Relaxed structures: F-43m InP(110) on F-43m BeTe(110)

1 cell of InP(110) on 1 of BeTe(110), with [1-10] along [1-10]; the film is strained by −4.1% and −4.1% in the plane and +3.4% along its normal. The learned potential PET-MAD placed the film on the substrate, for up to three pairs of terminations. DFT then relaxed up to 6 Å on each side of the interface, with the rest of the substrate held and the rest of the film rigid, and the same atoms of each slab alone.

The interface (10 Be, 11 In, 11 P and 10 Te atoms), relaxed in r2SCAN+rVV10:
42
Lattice="3.9915 0 0 0 5.6448 0 0 0 56" pbc="T T F"
Te 0.005 1.301 7.081
Be 2.001 2.413 7.722
Be 0.002 0.013 9.162
Te 1.998 4.237 9.245
Te 0.002 1.399 11.209
Be 1.998 2.812 11.235
Be 0 0 13.206
Te 1.996 4.234 13.206
Te 0 1.411 15.201
Be 1.996 2.822 15.201
Be 0 0 17.197
Te 1.996 4.234 17.197
Te 0 1.411 19.193
Be 1.996 2.822 19.193
Be 3.986 0.007 21.188
Te 1.991 4.242 21.164
Be 1.988 2.813 23.126
Te 3.984 1.414 23.191
Te 1.986 4.29 25.048
Be 3.981 0.029 25.237
P 3.979 1.093 27.077
In 1.983 2.568 27.267
P 1.979 3.965 29.345
In 3.975 5.462 29.267
P 3.972 1.126 31.439
In 1.977 2.621 31.474
P 1.975 3.961 33.602
In 3.969 5.456 33.602
P 3.971 1.138 35.755
In 1.974 2.634 35.754
P 1.975 3.961 37.907
In 3.969 5.456 37.906
P 3.971 1.138 40.059
In 1.974 2.634 40.058
P 1.975 3.961 42.211
In 3.969 5.456 42.21
In 1.976 2.607 44.324
P 3.973 1.107 44.385
P 1.98 3.956 46.466
In 3.975 5.455 46.596
In 1.972 2.216 48.241
P 3.97 0.926 48.919

The strained slab of F-43m InP(110) alone (11 In and 11 P atoms), relaxed in r2SCAN+rVV10:
22
Lattice="3.9915 0 0 0 5.6448 0 0 0 35.84" pbc="T T F"
P 3.97 0.921 6.889
In 1.974 2.216 7.576
In 3.97 5.469 9.208
P 1.974 3.963 9.357
P 3.971 1.103 11.432
In 1.975 2.608 11.499
P 1.975 3.961 13.619
In 3.969 5.456 13.618
P 3.971 1.138 15.771
In 1.974 2.634 15.77
P 1.975 3.961 17.923
In 3.969 5.456 17.922
P 3.971 1.138 20.075
In 1.974 2.634 20.074
P 1.975 3.961 22.227
In 3.969 5.456 22.226
In 1.976 2.607 24.34
P 3.973 1.107 24.401
P 1.98 3.956 26.483
In 3.975 5.455 26.612
In 1.972 2.216 28.257
P 3.97 0.926 28.936
